Relaxed crystal structures

CsSmS2 (P63/mmc), relaxed in r2SCAN+rVV10:
{"group": "P6_3/mmc", "cell": {"a": 4.146, "c": 16.052}, "sites": [["Cs", "2c", "1/3", "2/3", 0.25], ["Sm", "2a", 0, 0, 0], ["S", "4f", "1/3", "2/3", 0.5934]]}

NaSmS2 (R-3m), relaxed in r2SCAN+rVV10:
{"group": "R-3m", "cell": {"a": 4.047, "c": 19.736}, "sites": [["Na", "3a", 0, 0, 0], ["Sm", "3b", 0, 0, 0.5], ["S", "6c", 0, 0, 0.245]]}

KAcTe2 (R-3m), relaxed in r2SCAN+rVV10:
{"group": "R-3m", "cell": {"a": 4.819, "c": 24.302}, "sites": [["K", "3a", 0, 0, 0], ["Ac", "3b", 0, 0, 0.5], ["Te", "6c", 0, 0, 0.2426]]}

LiYS2 (Pmmn), relaxed in r2SCAN+rVV10:
{"group": "Pmmn", "origin": 2, "cell": {"a": 3.894, "b": 5.41, "c": 7.737}, "sites": [["Li", "2a", 0.25, 0.25, 0.1022], ["Y", "2a", 0.25, 0.25, 0.6491], ["S", "2b", 0.25, 0.75, 0.1184], ["S", "2b", 0.25, 0.75, 0.6107]]}

LiScS2 (Pmmn), relaxed in r2SCAN+rVV10:
{"group": "Pmmn", "origin": 2, "cell": {"a": 3.676, "b": 5.158, "c": 7.515}, "sites": [["Li", "2a", 0.25, 0.25, 0.1067], ["Sc", "2a", 0.25, 0.25, 0.641], ["S", "2b", 0.25, 0.75, 0.1332], ["S", "2b", 0.25, 0.75, 0.6099]]}

LiYS2 (C2/m), relaxed in r2SCAN+rVV10:
{"group": "C2/m", "cell": {"a": 19.546, "b": 5.416, "c": 7.785, "beta": 101.43}, "sites": [["Y", "2b", 0, 0.5, 0], ["Y", "4i", 0.1103, 0, 0.3122], ["Y", "4i", 0.1106, 0, 0.7981], ["Li", "2d", 0, 0.5, 0.5], ["Li", "4i", 0.705, 0, 0.6082], ["Li", "4i", 0.7011, 0, 0.0961], ["S", "2a", 0, 0, 0], ["S", "2c", 0, 0, 0.5], ["S", "4i", 0.5978, 0, 0.2974], ["S", "4i", 0.5986, 0, 0.8009], ["S", "4i", 0.2038, 0, 0.6016], ["S", "4i", 0.2, 0, 0.0999]]}

LiSmS2 (C2/m), relaxed in r2SCAN+rVV10:
{"group": "C2/m", "cell": {"a": 19.761, "b": 5.529, "c": 7.932, "beta": 101.54}, "sites": [["Sm", "2b", 0, 0.5, 0], ["Sm", "4i", 0.1118, 0, 0.3135], ["Sm", "4i", 0.1121, 0, 0.7986], ["Li", "2d", 0, 0.5, 0.5], ["Li", "4i", 0.7044, 0, 0.6081], ["Li", "4i", 0.7014, 0, 0.0957], ["S", "2a", 0, 0, 0], ["S", "2c", 0, 0, 0.5], ["S", "4i", 0.5984, 0, 0.2999], ["S", "4i", 0.5996, 0, 0.8002], ["S", "4i", 0.2067, 0, 0.6033], ["S", "4i", 0.2025, 0, 0.1013]]}

NaLaS2 (C2/m), relaxed in r2SCAN:
{"group": "C2/m", "cell": {"a": 21.161, "b": 5.804, "c": 8.435, "beta": 101.47}, "sites": [["La", "2b", 0, 0.5, 0], ["La", "4i", 0.1085, 0, 0.3109], ["La", "4i", 0.1084, 0, 0.7974], ["Na", "2d", 0, 0.5, 0.5], ["Na", "4i", 0.703, 0, 0.6048], ["Na", "4i", 0.7021, 0, 0.0984], ["S", "2a", 0, 0, 0], ["S", "2c", 0, 0, 0.5], ["S", "4i", 0.5964, 0, 0.2909], ["S", "4i", 0.5966, 0, 0.8052], ["S", "4i", 0.1979, 0, 0.599], ["S", "4i", 0.1937, 0, 0.0966]]}

NaLaSe2 (C2/m), relaxed in r2SCAN:
{"group": "C2/m", "cell": {"a": 22.001, "b": 6.038, "c": 8.736, "beta": 101.44}, "sites": [["La", "2b", 0, 0.5, 0], ["La", "4i", 0.1079, 0, 0.3102], ["La", "4i", 0.1078, 0, 0.7975], ["Na", "2d", 0, 0.5, 0.5], ["Na", "4i", 0.7025, 0, 0.6047], ["Na", "4i", 0.7017, 0, 0.098], ["Se", "2a", 0, 0, 0], ["Se", "2c", 0, 0, 0.5], ["Se", "4i", 0.5968, 0, 0.2922], ["Se", "4i", 0.5968, 0, 0.8041], ["Se", "4i", 0.1984, 0, 0.5992], ["Se", "4i", 0.1945, 0, 0.097]]}

NaLaSe2 (C2/m), relaxed in r2SCAN+rVV10:
{"group": "C2/m", "cell": {"a": 21.807, "b": 6.015, "c": 8.689, "beta": 101.48}, "sites": [["La", "2b", 0, 0.5, 0], ["La", "4i", 0.1084, 0, 0.3106], ["La", "4i", 0.1083, 0, 0.7976], ["Na", "2d", 0, 0.5, 0.5], ["Na", "4i", 0.7021, 0, 0.6044], ["Na", "4i", 0.7017, 0, 0.0979], ["Se", "2a", 0, 0, 0], ["Se", "2c", 0, 0, 0.5], ["Se", "4i", 0.5972, 0, 0.2934], ["Se", "4i", 0.5972, 0, 0.8033], ["Se", "4i", 0.1998, 0, 0.6], ["Se", "4i", 0.1958, 0, 0.0976]]}

NaLaSe2 (I41/amd), relaxed in r2SCAN+rVV10:
{"group": "I4_1/amd", "origin": 2, "cell": {"a": 6.012, "c": 12.401}, "sites": [["Na", "4a", 0, 0.75, 0.125], ["La", "4b", 0, 0.25, 0.375], ["Se", "8e", 0, 0.25, 0.1336]]}
